Relaxed structures from a DFT study of interstitial H near the interface of amorphous HfO2 on monolayer WS2

They can include metastable forms and reference structures, such as a clean host or a free molecule. Learned potentials proposed many of the starting structures, and made any amorphous part.

A periodic cell (H17Hf92O192S64W32, net moment 1 μB), relaxed in HSE06+D3(BJ):
397
Lattice="12.6809 10.9819 0 -12.6808 10.9819 0 0 0 19.6542" pbc="T T T"
H -2.419 10.283 0.443
S -3.314 9.723 1.39
S 1.335 1.396 1.537
S -3.419 4.132 1.53
S -0.242 4.129 1.525
S -5.027 6.906 1.532
S -1.833 6.864 1.486
S 1.347 6.885 1.516
S 7.661 6.889 1.514
S -9.753 9.644 1.536
S 2.936 9.65 1.531
S 6.078 9.645 1.548
S -0.207 9.651 1.491
S 9.257 9.654 1.533
S -8.192 12.38 1.542
S -5.032 12.385 1.509
S -1.811 12.41 1.539
S 1.343 12.386 1.538
S 4.491 12.386 1.546
S 7.658 12.382 1.524
S 10.849 12.386 1.544
S -6.607 15.124 1.526
S -3.411 15.117 1.526
S -0.236 15.121 1.535
S 6.072 15.124 1.537
S -1.83 17.858 1.505
S 1.343 17.867 1.529
S -0.236 20.626 1.503
S 2.912 4.137 1.552
S 4.486 6.904 1.554
S -6.596 9.63 1.565
S 2.914 15.122 1.564
S 4.484 17.884 1.569
W -1.81 8.721 3.004
W -3.422 11.48 3.042
W -1.821 19.695 3.044
W -0.249 0.473 3.081
W -1.832 3.236 3.087
W 1.33 3.222 3.099
W -6.599 5.97 3.092
W -3.43 5.98 3.053
W -0.247 5.973 3.058
W 2.915 5.972 3.091
W 6.085 5.975 3.076
W -8.188 8.728 3.111
W -5.052 8.695 3.132
W 1.345 8.716 3.062
W 4.502 8.726 3.098
W 7.663 8.714 3.069
W -9.772 11.467 3.098
W -6.598 11.466 3.087
W -0.24 11.459 3.077
W 2.913 11.468 3.1
W 6.081 11.469 3.093
W 9.247 11.475 3.075
W -8.18 14.21 3.092
W -5.012 14.212 3.062
W -1.828 14.226 3.092
W 1.332 14.205 3.108
W 4.501 14.209 3.103
W 7.666 14.213 3.073
W -3.43 16.957 3.057
W -0.247 16.956 3.074
W 2.913 16.955 3.104
W 1.335 19.7 3.069
S -3.401 9.617 4.544
S 1.313 1.387 4.639
S 2.922 4.145 4.649
S -3.427 4.159 4.62
S -0.253 4.165 4.631
S -5.005 6.866 4.646
S -1.845 6.901 4.575
S 1.328 6.892 4.624
S 4.508 6.887 4.639
S 7.675 6.89 4.618
S -9.783 9.634 4.646
S -0.251 9.607 4.588
S 2.908 9.627 4.64
S 6.096 9.633 4.646
S 9.268 9.611 4.58
S -8.18 12.382 4.645
S -5.008 12.386 4.615
S -1.856 12.37 4.619
S 1.315 12.364 4.644
S 7.666 12.389 4.634
S 10.829 12.376 4.628
S -6.585 15.129 4.625
S -3.433 15.136 4.622
S -0.252 15.145 4.643
S 6.094 15.125 4.639
S -1.851 17.872 4.596
S 1.327 17.878 4.636
S -0.248 20.596 4.603
S -6.608 9.647 4.673
S 4.5 12.378 4.653
S 2.922 15.126 4.66
S 4.504 17.87 4.651
H -3.617 10.108 6.683
H 9.038 10.111 6.695
H -1.41 7.436 6.955
H -1.418 18.418 6.969
H -3.672 3.408 7.16
O -10.204 13.019 7.242
O 2.477 13.019 7.242
H -3.674 14.39 7.159
O -0.805 10.658 7.274
O 11.875 10.658 7.279
O -0.634 13.555 7.349
O -0.635 2.575 7.352
O -0.547 7.518 7.368
O -3.545 10.782 7.362
O 9.135 10.786 7.37
O -0.551 18.501 7.374
H -6.392 16.415 7.459
H 6.285 16.412 7.466
O 1.586 4.768 7.634
O -5.971 6.294 7.577
O 6.719 6.295 7.569
Hf -1.97 12.179 7.563
Hf 10.711 12.18 7.568
O 1.585 15.75 7.635
O 3.623 6.621 7.662
O 3.621 17.604 7.665
O -8.39 9.8 7.843
O 4.292 9.799 7.841
O -7.364 14.869 7.817
O 5.315 14.868 7.819
O -3.743 13.798 7.92
O 8.939 13.798 7.922
O -10.79 9.781 7.976
O 1.892 9.781 7.973
Hf 3.584 4.733 8.306
Hf -9.601 11.506 8.336
Hf 3.08 11.505 8.335
O -7.524 12.078 8.276
O 5.157 12.076 8.275
Hf 3.584 15.716 8.307
Hf 1.032 2.861 8.352
O -1.689 5.011 8.354
Hf -0.043 9.29 8.416
Hf 1.031 13.843 8.351
O -1.687 15.991 8.354
Hf -0.043 20.273 8.421
O -5.134 8.981 8.505
O 7.549 8.981 8.505
Hf 0.09 5.826 8.583
Hf 3.236 8.228 8.647
Hf 0.09 16.808 8.585
Hf -9.446 8.229 8.65
Hf -6.107 13.578 8.681
Hf 6.573 13.577 8.681
Hf -6.718 10.218 8.863
Hf 5.963 10.216 8.864
O 1.276 7.525 9.076
O 1.275 18.506 9.079
O 1.043 1.122 9.318
Hf 7.191 7.049 9.277
Hf -5.492 7.052 9.28
O -5.196 11.659 9.267
O 7.483 11.658 9.27
O 1.042 12.104 9.315
O -1.99 8.839 9.421
Hf -3.593 10.055 9.421
Hf 9.089 10.055 9.425
O -1.99 19.821 9.425
O -3.592 6.428 9.455
O -2.23 11.7 9.457
O 10.452 11.699 9.461
O -3.589 17.41 9.454
O 2.952 3.212 9.606
Hf -3.079 4.405 9.624
O -7.397 8.085 9.591
O 5.285 8.082 9.587
O 2.952 14.194 9.605
O -5.203 15.362 9.584
Hf -3.078 15.387 9.623
O 7.477 15.359 9.586
O 0.545 4.259 9.899
O 0.548 15.24 9.901
O 3.708 5.536 10.195
O 3.705 16.519 10.195
O -9.523 11.16 10.341
O 3.156 11.16 10.34
O 0.43 9.711 10.37
O 0.432 20.692 10.374
O -0.489 6.547 10.469
O -6.737 13.521 10.547
O 5.942 13.519 10.547
O -0.491 17.527 10.47
O -1.588 3.192 10.606
O -1.586 14.174 10.605
O 3.049 8.285 10.769
O -6.901 10.566 10.796
O 5.777 10.564 10.796
O 3.048 19.267 10.772
O -4.238 8.537 10.872
O 8.443 8.536 10.874
Hf -2.472 7.348 10.954
Hf -2.472 18.33 10.957
O -6.2 6.214 11.099
O 6.482 6.215 11.097
O -4.138 13.623 11.05
O 8.542 13.62 11.053
Hf 0.871 7.951 11.193
Hf -11.515 11.507 11.209
Hf 1.165 11.509 11.207
Hf 0.87 18.93 11.196
Hf 4.611 6.976 11.311
O -3.814 10.923 11.331
O 8.867 10.922 11.334
Hf -2.385 12.548 11.343
Hf 10.296 12.548 11.346
Hf 4.608 17.958 11.314
O -2.425 5.343 11.392
Hf -5.587 12.045 11.45
Hf 7.093 12.043 11.449
O -2.427 16.323 11.393
Hf 2.961 3.982 11.482
Hf 2.957 14.966 11.481
Hf -0.486 4.67 11.65
Hf -5.832 15.137 11.582
Hf 6.845 15.135 11.581
Hf -0.487 15.652 11.65
Hf -8.646 10.193 11.88
Hf 4.032 10.192 11.879
O 1.516 5.395 11.987
O 1.514 16.383 11.987
O 1.801 2.296 12.12
O -1.047 8.26 12.144
O 1.798 13.279 12.119
O -1.047 19.241 12.145
O -0.641 0.768 12.218
O -0.643 11.749 12.216
O -7.784 15.216 12.319
O 4.893 15.215 12.318
O -7.467 8.597 12.51
O 5.212 8.596 12.51
O -10.61 10.236 12.505
O 2.066 10.232 12.501
Hf -4.411 9.296 12.784
Hf 8.27 9.297 12.786
O -3.399 7.397 13.011
O 1.521 7.873 13.045
O -3.399 18.38 13.015
O 1.524 18.858 13.047
O -4.487 4.678 13.061
O -8.127 11.615 13.066
O 4.548 11.614 13.065
O -5.814 13.411 13.068
O 6.863 13.409 13.068
O -4.487 15.664 13.065
O 3.769 6.534 13.155
O -5.545 10.869 13.199
O 7.131 10.867 13.197
O 3.769 17.517 13.159
O -2.867 12.68 13.323
O 9.813 12.677 13.325
O -0.366 3.583 13.386
O -0.366 14.567 13.387
O -2.72 9.83 13.544
O 9.961 9.831 13.548
O 2.799 4.02 13.708
O -0.481 6.153 13.672
O 2.795 15.003 13.707
O -0.48 17.137 13.679
Hf 1.798 6.066 14.001
Hf 1.797 17.05 14.004
Hf -1.618 7.943 14.072
Hf -1.617 18.93 14.076
Hf 1.335 2.597 14.162
O -6.647 5.958 14.219
O 6.036 5.96 14.221
Hf -1.49 11.345 14.153
Hf 11.191 11.345 14.158
Hf 1.333 13.58 14.161
Hf -4.132 14.007 14.307
Hf 8.547 14.003 14.306
Hf -4.615 6.288 14.42
Hf -7.648 7.744 14.354
Hf 5.028 7.742 14.353
O -5.488 8.316 14.411
O 7.191 8.318 14.414
Hf 1.614 9.443 14.398
Hf -4.612 17.275 14.426
Hf 1.619 20.427 14.402
Hf 4.654 4.474 14.468
Hf -6.768 11.881 14.467
Hf 5.909 11.882 14.464
Hf 4.651 15.456 14.467
O -0.421 9.585 14.559
O -0.416 20.572 14.553
O -10.964 11.52 14.69
O 1.712 11.517 14.686
O -9.108 9.098 14.86
O 3.566 9.097 14.857
Hf -1.1 4.783 15.189
O -2.669 6.18 15.154
O -7.875 13.491 15.164
O 4.803 13.49 15.162
Hf -1.1 15.77 15.195
O -2.665 17.17 15.16
O 0.955 4.558 15.339
O 0.955 15.539 15.342
O -0.226 1.763 15.366
O 1.366 7.531 15.39
O -0.228 12.743 15.365
O 1.367 18.515 15.392
O -2.481 3.279 15.475
O -4.853 4.537 15.536
O 3.452 5.837 15.49
O -2.48 14.263 15.476
O -4.848 15.526 15.541
O 3.452 16.816 15.494
O -5.144 12.781 15.561
O 7.537 12.774 15.559
O -6.957 10.308 15.692
O 5.717 10.305 15.685
O -2.483 11.525 15.828
O 10.201 11.523 15.834
O -2.73 8.707 15.898
O 9.975 8.711 15.904
O 2.278 2.59 16.128
O 2.275 13.569 16.127
O -0.684 6.532 16.449
O -7.424 7.811 16.383
O 5.247 7.809 16.383
O -4.821 6.939 16.499
O 7.861 6.953 16.508
O -0.674 17.506 16.461
Hf -5.599 8.903 16.607
Hf 7.07 8.909 16.602
O -7.38 15.5 16.621
O 5.299 15.496 16.621
O -11.016 9.67 16.66
O 1.657 9.668 16.658
Hf -11.381 11.703 16.734
Hf 1.295 11.701 16.731
Hf -8.772 9.507 16.869
Hf 3.899 9.505 16.866
Hf -1.442 2.088 17.055
Hf -2.496 7.112 17.13
Hf -1.444 13.07 17.054
Hf -8.434 13.44 17.122
Hf 4.246 13.434 17.121
Hf -2.48 18.102 17.14
O -0.835 4.078 17.173
O -4.587 10.524 17.19
O 8.092 10.516 17.189
O -0.835 15.056 17.178
Hf 1.24 3.981 17.308
Hf 0.841 7.72 17.26
O -9.326 11.516 17.322
O 3.35 11.512 17.32
Hf 1.241 14.96 17.311
Hf 0.852 18.702 17.266
Hf -5.469 5.073 17.352
Hf -2.407 10.181 17.358
Hf 10.281 10.184 17.375
O -0.601 11.11 17.428
O 12.087 11.113 17.432
Hf -5.464 16.063 17.355
Hf 3.816 5.986 17.464
Hf -4.923 12.543 17.528
Hf 7.761 12.537 17.526
Hf 3.816 16.962 17.468
O 3.07 7.911 17.823
O 3.078 18.89 17.821
O 1.647 5.919 17.866
O -6.865 12.56 17.946
O 5.816 12.552 17.942
O 1.655 16.896 17.873
O 0.566 2.213 18.029
O -1.059 8.458 17.951
O 0.565 13.19 18.029
O -1.032 19.441 17.956
O 3.262 3.998 18.064
O 3.263 14.971 18.066
O -7.018 9.446 18.166
O 5.652 9.455 18.161
O -2.926 12.263 18.211
O 9.757 12.259 18.209
O -4.846 14.426 18.162
O 7.836 14.42 18.157
O -3.508 5.67 18.259
O -3.701 8.511 18.286
O 9.025 8.523 18.299
O -3.497 16.648 18.251
O -7.004 6.079 18.546
O 5.677 6.088 18.544
H -6.833 10.315 18.541
H 5.834 10.331 18.523
H -3.14 4.886 18.673
H -3.128 15.86 18.654
H -6.847 6.845 19.102
H 5.836 6.865 19.084
H -3.873 8.291 19.203
H 8.932 8.387 19.243

A periodic cell (H17Hf92O192S64W32, charge -1), relaxed in HSE06+D3(BJ):
397
Lattice="12.6809 10.9819 0 -12.6808 10.9819 0 0 0 19.6542" pbc="T T T"
S 1.074 1.251 1.544
S -3.665 3.993 1.545
S -0.503 3.989 1.534
S 2.651 3.987 1.535
S -2.093 6.736 1.509
S 1.078 6.744 1.508
S -5.262 6.754 1.534
S 4.234 6.752 1.527
S 7.421 6.754 1.515
S -10.012 9.501 1.525
S -0.506 9.498 1.491
S 2.667 9.499 1.511
S 5.831 9.496 1.542
S -8.441 12.231 1.528
S -5.265 12.23 1.516
S -2.093 12.237 1.533
S 1.077 12.232 1.515
S 4.247 12.234 1.522
S 7.427 12.237 1.54
S -6.854 14.978 1.509
S -3.666 14.977 1.522
S -0.505 14.974 1.514
S 2.657 14.971 1.527
S 5.836 14.977 1.522
S -2.089 17.728 1.516
S 1.082 17.73 1.509
S 4.24 17.734 1.532
S -0.503 20.494 1.521
S -6.851 9.485 1.553
S -3.713 9.485 1.554
S 8.99 9.53 1.571
S 10.596 12.243 1.579
W -2.085 8.573 3.045
W -2.082 3.101 3.108
W 1.078 3.08 3.099
W -3.68 5.834 3.076
W -0.5 5.834 3.066
W 2.661 5.828 3.068
W 5.833 5.83 3.058
W -8.439 8.577 3.088
W -5.282 8.564 3.106
W 1.078 8.576 3.054
W 4.243 8.579 3.076
W 7.405 8.57 3.082
W -10.021 11.323 3.091
W -6.853 11.321 3.082
W -3.684 11.322 3.074
W -0.503 11.312 3.064
W 2.658 11.322 3.073
W 5.829 11.324 3.085
W 8.996 11.336 3.117
W 12.186 11.316 3.106
W -8.432 14.065 3.074
W -5.264 14.069 3.058
W -2.085 14.075 3.082
W 1.076 14.059 3.077
W 4.247 14.063 3.072
W 7.416 14.07 3.082
W -3.681 16.814 3.063
W -0.498 16.812 3.06
W 2.661 16.807 3.067
W 5.832 16.809 3.073
W -2.08 19.559 3.069
W 1.081 19.555 3.064
S -3.685 4.016 4.64
S -0.492 4.03 4.64
S 2.678 4.007 4.631
S -5.268 6.732 4.634
S 4.252 6.741 4.614
S 7.414 6.737 4.615
S -2.09 6.753 4.607
S 1.087 6.751 4.613
S -10.026 9.483 4.633
S -3.669 9.471 4.603
S -0.501 9.476 4.592
S 2.653 9.487 4.619
S 5.824 9.488 4.639
S 9.002 9.463 4.613
S -8.429 12.241 4.633
S -5.269 12.246 4.623
S -2.093 12.235 4.623
S 1.069 12.225 4.621
S 4.239 12.237 4.628
S -6.843 14.987 4.61
S -3.685 14.989 4.618
S -0.497 14.999 4.62
S 2.667 14.98 4.622
S 5.825 14.985 4.622
S -2.092 17.721 4.607
S 1.086 17.723 4.614
S 4.245 17.718 4.621
S -0.493 20.448 4.617
S 1.083 1.249 4.65
S -6.861 9.496 4.652
S 7.396 12.249 4.65
S 10.593 12.245 4.657
H -3.678 10.123 6.693
H 8.998 10.087 6.7
H -1.423 7.432 6.965
H -1.417 18.43 6.985
H -3.681 3.39 7.148
O -10.202 13.033 7.24
O 2.472 13.006 7.212
H -3.683 14.402 7.159
O -0.776 10.677 7.267
O 11.914 10.669 7.28
O -0.624 13.565 7.335
O -0.635 2.568 7.358
O -0.554 7.522 7.363
O -3.518 10.785 7.369
O 9.165 10.75 7.374
O -0.541 18.514 7.37
H -6.387 16.42 7.476
H 6.315 16.422 7.501
O 1.595 4.775 7.639
O -5.955 6.31 7.613
O 6.732 6.296 7.583
Hf -1.955 12.185 7.552
Hf 10.716 12.167 7.556
O 1.619 15.768 7.625
O 3.629 6.624 7.678
O 3.651 17.634 7.681
O -8.363 9.828 7.849
O 4.306 9.808 7.83
O -7.346 14.888 7.836
O 5.343 14.882 7.824
O -3.742 13.817 7.927
O 8.939 13.783 7.913
O -10.763 9.804 7.988
O 1.903 9.797 7.968
Hf 3.596 4.735 8.321
O -1.674 5.017 8.35
Hf -9.579 11.532 8.344
Hf 3.096 11.518 8.324
O -7.499 12.108 8.285
O 5.179 12.081 8.267
Hf 1.049 13.857 8.326
Hf 3.616 15.742 8.314
Hf 1.032 2.868 8.353
Hf -0.035 9.298 8.406
O -1.66 15.998 8.357
Hf -0.017 20.281 8.427
O -5.113 9.013 8.505
O 7.568 8.975 8.513
Hf 0.103 5.838 8.585
Hf 3.242 8.246 8.636
Hf 0.116 16.822 8.576
Hf -9.417 8.259 8.664
Hf -6.076 13.601 8.694
Hf 6.597 13.579 8.676
Hf -6.695 10.25 8.876
Hf 5.979 10.213 8.859
O 1.279 7.545 9.065
O 1.299 18.523 9.07
O 1.076 1.138 9.329
Hf 7.22 7.039 9.29
Hf -5.461 7.093 9.298
O -5.168 11.685 9.271
O 7.504 11.651 9.27
O 1.057 12.135 9.313
O -1.969 8.851 9.42
Hf 9.111 10.046 9.428
Hf -3.566 10.076 9.426
O -1.958 19.828 9.433
O -3.57 6.436 9.465
O -2.205 11.719 9.454
O 10.465 11.697 9.456
O -3.555 17.423 9.459
O 2.965 3.218 9.617
Hf -3.053 4.411 9.627
O -7.366 8.121 9.607
O 5.303 8.093 9.577
O 2.981 14.207 9.585
O 7.511 15.348 9.586
O -5.182 15.401 9.599
Hf -3.05 15.396 9.633
O 0.549 4.271 9.893
O 0.577 15.256 9.884
O 3.735 5.534 10.207
O 3.76 16.526 10.201
O -9.48 11.169 10.347
O 3.165 11.173 10.329
O 0.437 9.737 10.354
O 0.468 20.704 10.378
O -0.464 6.562 10.478
O 5.968 13.521 10.543
O -0.462 17.539 10.465
O -1.566 3.194 10.612
O -6.702 13.543 10.56
O -1.549 14.185 10.604
O 3.056 8.303 10.749
O -6.857 10.599 10.809
O 5.787 10.566 10.787
O 3.077 19.268 10.777
O 8.47 8.535 10.883
O -4.213 8.553 10.871
Hf -2.446 7.358 10.962
O -4.1 13.653 11.042
Hf -2.439 18.336 10.973
O -6.164 6.228 11.097
O 6.496 6.236 11.114
O 8.571 13.609 11.053
Hf 0.881 7.986 11.19
Hf -11.474 11.514 11.217
Hf 1.169 11.531 11.2
Hf 0.896 18.938 11.196
Hf -8.037 6.995 11.329
Hf 4.624 7.005 11.291
O -3.779 10.943 11.332
O 8.897 10.918 11.338
Hf 10.33 12.541 11.344
O -2.399 5.349 11.389
Hf 7.119 12.041 11.436
Hf -2.347 12.562 11.351
O -2.394 16.33 11.398
Hf 3 3.987 11.5
Hf -5.543 12.074 11.464
Hf 3.008 14.968 11.473
Hf 6.881 15.14 11.575
Hf -5.804 15.16 11.601
Hf -0.442 15.668 11.64
Hf -0.462 4.675 11.657
Hf -8.591 10.222 11.899
Hf 4.037 10.215 11.872
O 1.537 5.381 11.99
O 1.575 16.394 11.967
O 1.841 2.301 12.13
O 1.841 13.287 12.104
O -1.017 19.262 12.143
O -0.604 0.77 12.218
O -1.024 8.287 12.15
O -0.621 11.769 12.234
O -7.75 15.206 12.339
O 4.94 15.237 12.314
O -7.404 8.621 12.504
O 5.192 8.61 12.515
O 2.066 10.241 12.487
O -10.555 10.255 12.511
Hf -4.385 9.31 12.791
Hf 8.312 9.307 12.79
O -4.449 4.67 13.05
O -3.361 7.407 13.002
O 1.543 7.884 13.037
O 4.559 11.651 13.038
O -3.363 18.395 13.029
O 1.567 18.875 13.034
O 3.778 6.523 13.119
O -8.069 11.638 13.086
O -5.762 13.44 13.076
O 6.893 13.408 13.062
O -4.464 15.706 13.085
O -5.498 10.896 13.208
O 7.142 10.863 13.177
O 3.831 17.553 13.184
O -2.861 12.703 13.324
O 9.853 12.668 13.324
O -0.336 3.584 13.389
O -0.311 14.581 13.362
O 9.997 9.833 13.572
O -2.705 9.852 13.563
O -0.437 17.151 13.618
O 2.825 4.03 13.721
O -0.457 6.158 13.672
O 2.857 15.012 13.687
Hf 1.802 6.076 13.994
Hf 1.874 17.066 13.987
Hf -1.602 7.966 14.088
Hf 1.385 13.588 14.146
Hf -1.559 18.934 14.094
Hf 1.369 2.603 14.168
O -6.601 5.978 14.219
O 6.058 5.975 14.228
Hf 11.233 11.343 14.167
Hf -1.507 11.391 14.203
Hf 4.995 7.724 14.338
Hf 8.585 13.992 14.3
Hf -4.095 14.06 14.328
Hf -4.572 6.286 14.412
Hf -7.545 7.793 14.371
O -5.424 8.324 14.407
O 7.196 8.337 14.4
Hf 1.611 9.469 14.392
Hf 5.926 11.907 14.432
Hf 1.692 20.437 14.399
Hf 4.677 4.49 14.48
Hf -6.704 11.906 14.493
Hf 4.703 15.475 14.472
Hf -4.583 17.313 14.452
O -0.347 20.581 14.54
O -0.418 9.623 14.579
O -10.912 11.535 14.691
O 1.773 11.532 14.684
O 3.559 9.104 14.848
O -9.015 9.149 14.85
O -2.637 6.168 15.139
Hf -1.034 15.806 15.142
Hf -1.074 4.783 15.198
O -7.827 13.514 15.181
O 4.849 13.506 15.159
O -2.632 17.188 15.156
O 0.983 4.567 15.346
O -0.172 12.767 15.337
O 1.019 15.563 15.301
O -0.188 1.758 15.368
O 1.344 7.55 15.379
O -2.412 14.324 15.419
O 1.498 18.531 15.367
O -2.449 3.269 15.476
O -4.832 4.512 15.514
O 3.473 5.902 15.461
O 7.587 12.727 15.541
O 3.503 16.797 15.514
O -5.098 12.832 15.58
O -4.817 15.575 15.581
O -6.845 10.335 15.713
O 5.708 10.338 15.653
O 10.241 11.511 15.845
O -2.734 8.687 15.888
O -2.446 11.601 15.897
O -2.592 19.697 15.926
O 2.314 2.603 16.131
O 2.335 13.594 16.108
O -0.595 17.597 16.327
O -7.324 7.85 16.395
O 5.228 7.824 16.37
O -0.682 6.513 16.468
O -4.775 6.902 16.472
O 7.906 7.057 16.547
Hf 7.015 8.948 16.54
O -10.94 9.679 16.649
O 5.352 15.492 16.624
O -7.385 15.562 16.61
Hf -5.468 8.93 16.688
O 1.651 9.693 16.651
Hf -11.322 11.707 16.733
Hf 1.317 11.741 16.727
Hf -8.676 9.53 16.868
Hf 3.872 9.524 16.855
Hf -1.401 2.071 17.054
Hf -2.51 7.105 17.127
Hf -1.404 13.161 17.052
Hf 4.289 13.438 17.118
Hf -8.387 13.455 17.138
O -0.763 15.15 17.133
Hf -2.38 18.099 17.141
O -0.805 4.058 17.178
O 8.143 10.42 17.249
Hf 0.952 18.721 17.242
Hf 1.271 3.979 17.315
Hf -5.409 5.041 17.344
Hf 0.841 7.722 17.252
O -4.484 10.598 17.305
O -9.279 11.532 17.318
O 3.363 11.529 17.326
Hf 1.308 14.999 17.278
Hf -2.298 10.167 17.426
Hf 10.363 10.159 17.398
O 12.149 11.102 17.436
Hf -5.478 16.138 17.383
Hf 3.817 6.013 17.455
O -0.558 11.189 17.465
Hf 7.805 12.477 17.506
Hf 3.89 16.967 17.48
Hf -4.874 12.625 17.557
O 3.054 7.934 17.816
O 3.173 18.907 17.812
O 1.66 5.927 17.853
O -1.057 8.45 17.929
O -6.852 12.537 17.944
O 5.854 12.513 17.915
O 1.724 16.919 17.872
O 0.611 2.207 18.034
O 0.627 13.262 18.017
O -0.87 19.404 17.968
O 3.289 4.021 18.069
O 5.624 9.495 18.131
O 7.863 14.356 18.125
O 3.323 14.981 18.07
O -3.435 5.565 18.203
O -3.883 8.362 18.245
O -6.942 9.521 18.173
O 9.8 12.233 18.207
O -2.945 12.792 18.189
O -3.434 16.593 18.17
O -5.092 14.507 18.263
H -3.033 4.767 18.549
O -6.928 6.064 18.546
O 5.655 6.181 18.545
O 9.336 8.514 18.462
H -6.773 10.426 18.471
H 5.801 10.38 18.474
H -3.076 15.783 18.54
H 5.805 7.008 19.01
H -6.724 6.811 19.111
H -3.784 8.859 19.067
H -2.528 10.351 19.295
H -3.043 19.306 19.351
